Relaxed structures from a DFT study of gaseous VF3; name: vanadium trifluoride

They can include metastable forms and fragments. An ion may have rearranged or come apart. Learned potentials proposed many of the starting structures.

The neutral form of VF3 (3 F and 1 V atoms, triplet), relaxed in ωB97X-D3(BJ):
4
pbc="F F F"
V 0.039 -0.009 0.039
F 0.277 1.015 -1.364
F 1.258 -0.309 1.246
F -1.574 -0.697 0.079

The cation of VF3 (3 F and 1 V atoms, charge +1, doublet), relaxed in ωB97X-D3(BJ):
4
pbc="F F F"
V -0.082 0.203 0.142
F 0.324 0.918 -1.299
F 1.189 -0.357 1.049
F -1.43 -0.765 0.109

The anion of VF3 (3 F and 1 V atoms, charge -1, quartet), relaxed in ωB97X-D3(BJ):
4
pbc="F F F"
V -0.039 0.096 0.066
F 0.388 1.104 -1.457
F 1.319 -0.37 1.271
F -1.668 -0.829 0.12
